Relaxed structures from a DFT study of AsH3 adsorbed on Si(100)-(2×1), with one OH and one H on each dimer, and every OH on the same side of the row

They can include metastable forms and reference structures, such as a clean host or a free molecule. Learned potentials proposed many of the starting structures, and made any amorphous part.

A slab (AsH27O4Si56), relaxed in r2SCAN+rVV10 with the first 32 atoms held:
88
Lattice="10.8715 0 0 0 10.8715 0 0 0 28" pbc="T T F"
H 0.806 0.806 5.006
H 6.239 0.804 5
H 1.912 1.912 5.006
H 7.35 1.914 5
H 3.524 3.524 5.006
H 8.957 3.522 5
H 4.63 4.63 5.006
H 10.068 4.632 5
H 0.804 6.239 5
H 6.242 6.242 5.006
H 7.348 7.348 5.006
H 1.914 7.35 5
H 3.522 8.957 5
H 8.959 8.959 5.006
H 4.632 10.068 5
H 10.066 10.066 5.006
Si 0 0 5.928
Si 5.436 0 5.928
Si 2.718 2.718 5.928
Si 8.154 2.718 5.928
Si 0 5.436 5.928
Si 5.436 5.436 5.928
Si 2.718 8.154 5.928
Si 8.154 8.154 5.928
Si 4.077 1.359 7.287
Si 9.513 1.359 7.287
Si 1.359 4.077 7.287
Si 6.795 4.077 7.287
Si 4.077 6.795 7.287
Si 9.513 6.795 7.287
Si 1.359 9.513 7.287
Si 6.795 9.513 7.287
Si 8.13 0.022 8.644
Si 5.451 2.693 8.643
Si 10.851 2.741 8.645
Si 8.184 5.417 8.642
Si 2.692 5.458 8.644
Si 0.018 8.127 8.643
Si 5.414 8.178 8.643
Si 2.742 10.858 8.645
Si 1.368 1.373 9.93
Si 4.064 4.069 9.922
Si 6.808 6.803 9.915
Si 9.507 9.505 9.921
Si 6.788 1.355 10.077
Si 9.52 4.081 10.082
Si 1.351 6.788 10.081
Si 4.079 9.52 10.077
Si 5.465 5.411 11.203
Si 0.025 10.846 11.218
Si 2.71 2.732 11.282
Si 8.153 8.156 11.264
Si 5.436 0 11.489
Si 8.156 2.714 11.46
Si 0.007 5.428 11.502
Si 2.718 8.151 11.457
Si 4.171 6.713 12.643
Si 9.602 1.278 12.665
Si 4.008 1.428 12.742
Si 6.731 4.134 12.716
Si 9.441 6.858 12.741
Si 1.301 9.571 12.727
Si 1.43 4.024 12.806
Si 6.861 9.451 12.762
Si 2.213 0.495 13.947
Si 4.941 3.224 13.943
Si 7.628 5.939 13.928
Si 5.906 7.639 13.934
Si 10.372 8.655 13.941
Si 8.687 10.396 13.934
Si 0.478 2.187 13.955
Si 3.277 4.984 13.954
H 2.571 0.121 15.348
H 5.325 2.869 15.343
H 7.957 5.567 15.338
H 10.739 8.301 15.349
O 8.391 0.141 15.46
O 10.825 2.562 15.492
O 3.076 5.646 15.463
O 5.418 8.056 15.467
H 10.12 1.988 15.817
H 4.723 7.49 15.826
H 2.333 5.346 16.015
H 7.84 10.481 16.042
H 9.836 5.256 16.367
As 0.228 5.18 17.185
H 10.581 4.083 18.081
H 10.669 6.289 18.125

A slab (AsH27O4Si56), relaxed in r2SCAN+rVV10 with the first 32 atoms held:
88
Lattice="10.8715 0 0 0 10.8715 0 0 0 28" pbc="T T F"
H 0.806 0.806 5.006
H 6.239 0.804 5
H 1.912 1.912 5.006
H 7.35 1.914 5
H 3.524 3.524 5.006
H 8.957 3.522 5
H 4.63 4.63 5.006
H 10.068 4.632 5
H 0.804 6.239 5
H 6.242 6.242 5.006
H 7.348 7.348 5.006
H 1.914 7.35 5
H 3.522 8.957 5
H 8.959 8.959 5.006
H 4.632 10.068 5
H 10.066 10.066 5.006
Si 0 0 5.928
Si 5.436 0 5.928
Si 2.718 2.718 5.928
Si 8.154 2.718 5.928
Si 0 5.436 5.928
Si 5.436 5.436 5.928
Si 2.718 8.154 5.928
Si 8.154 8.154 5.928
Si 4.077 1.359 7.287
Si 9.513 1.359 7.287
Si 1.359 4.077 7.287
Si 6.795 4.077 7.287
Si 4.077 6.795 7.287
Si 9.513 6.795 7.287
Si 1.359 9.513 7.287
Si 6.795 9.513 7.287
Si 8.13 0.022 8.643
Si 5.449 2.694 8.645
Si 10.85 2.743 8.644
Si 8.181 5.419 8.643
Si 2.695 5.457 8.645
Si 0.02 8.124 8.642
Si 5.415 8.178 8.644
Si 2.743 10.857 8.643
Si 1.367 1.372 9.923
Si 4.064 4.068 9.93
Si 6.803 6.801 9.921
Si 9.505 9.5 9.916
Si 6.788 1.357 10.077
Si 9.52 4.085 10.081
Si 1.355 6.787 10.083
Si 4.081 9.519 10.077
Si 5.462 5.411 11.218
Si 0.025 10.843 11.204
Si 2.705 2.726 11.282
Si 8.152 8.155 11.263
Si 5.436 0 11.489
Si 8.157 2.718 11.457
Si 0.008 5.429 11.502
Si 2.723 8.152 11.46
Si 9.595 1.266 12.644
Si 4.008 1.428 12.742
Si 6.737 4.136 12.727
Si 4.159 6.706 12.665
Si 9.45 6.867 12.741
Si 1.302 9.577 12.717
Si 1.413 4.007 12.806
Si 6.857 9.447 12.762
Si 2.212 0.496 13.944
Si 4.941 3.223 13.947
Si 7.653 5.935 13.941
Si 5.912 7.62 13.935
Si 10.37 8.678 13.93
Si 8.669 10.4 13.935
Si 0.453 2.16 13.955
Si 3.25 4.958 13.955
H 2.568 0.112 15.344
H 5.316 2.865 15.348
H 8.008 5.568 15.348
H 10.742 8.347 15.339
O 8.251 0.016 15.467
O 10.662 2.364 15.464
O 2.875 5.484 15.492
O 5.296 7.918 15.46
H 8.816 0.711 15.828
H 3.45 6.188 15.816
H 0.097 3.102 16.019
H 5.827 8.471 16.041
H 0.192 6.472 16.412
As 0.277 5.198 17.213
H 1.385 5.705 18.102
H 10.051 5.618 18.171

A slab (H24O4Si56), relaxed in r2SCAN+rVV10 with the first 32 atoms held:
84
Lattice="10.8715 0 0 0 10.8715 0 0 0 28" pbc="T T F"
H 0.806 0.806 5.006
H 6.239 0.804 5
H 1.912 1.912 5.006
H 7.35 1.914 5
H 3.524 3.524 5.006
H 8.957 3.522 5
H 4.63 4.63 5.006
H 10.068 4.632 5
H 0.804 6.239 5
H 6.242 6.242 5.006
H 7.348 7.348 5.006
H 1.914 7.35 5
H 3.522 8.957 5
H 8.959 8.959 5.006
H 4.632 10.068 5
H 10.066 10.066 5.006
Si 0 0 5.928
Si 5.436 0 5.928
Si 2.718 2.718 5.928
Si 8.154 2.718 5.928
Si 0 5.436 5.928
Si 5.436 5.436 5.928
Si 2.718 8.154 5.928
Si 8.154 8.154 5.928
Si 4.077 1.359 7.287
Si 9.513 1.359 7.287
Si 1.359 4.077 7.287
Si 6.795 4.077 7.287
Si 4.077 6.795 7.287
Si 9.513 6.795 7.287
Si 1.359 9.513 7.287
Si 6.795 9.513 7.287
Si 8.131 0.023 8.644
Si 5.457 2.696 8.643
Si 10.849 2.741 8.644
Si 8.176 5.415 8.643
Si 2.695 5.459 8.644
Si 0.022 8.132 8.644
Si 5.413 8.177 8.644
Si 2.74 10.851 8.643
Si 1.36 1.361 9.922
Si 4.077 4.079 9.922
Si 6.796 6.797 9.922
Si 9.513 9.514 9.922
Si 6.794 1.359 10.079
Si 9.512 4.077 10.079
Si 1.358 6.794 10.079
Si 4.076 9.513 10.079
Si 2.729 2.71 11.242
Si 5.448 5.427 11.241
Si 8.165 8.146 11.242
Si 0.012 10.863 11.241
Si 8.156 2.714 11.476
Si 0.003 5.432 11.477
Si 2.72 8.15 11.477
Si 5.438 10.867 11.477
Si 9.593 1.288 12.718
Si 4.012 1.422 12.731
Si 1.438 4.006 12.722
Si 6.73 4.14 12.731
Si 4.157 6.723 12.718
Si 9.448 6.858 12.731
Si 6.874 9.442 12.722
Si 1.295 9.575 12.731
Si 2.216 0.5 13.941
Si 0.51 2.221 13.945
Si 4.934 3.218 13.941
Si 3.23 4.941 13.944
Si 7.652 5.936 13.941
Si 5.946 7.656 13.945
Si 10.37 8.654 13.941
Si 8.666 10.377 13.944
H 2.581 0.136 15.344
H 5.299 2.854 15.344
H 8.017 5.572 15.344
H 10.734 8.29 15.344
O 8.284 0.038 15.476
O 0.121 2.747 15.477
O 2.849 5.474 15.476
O 5.557 8.182 15.477
H 10.362 2.204 15.96
H 2.225 4.931 15.968
H 4.926 7.639 15.96
H 7.66 10.367 15.968
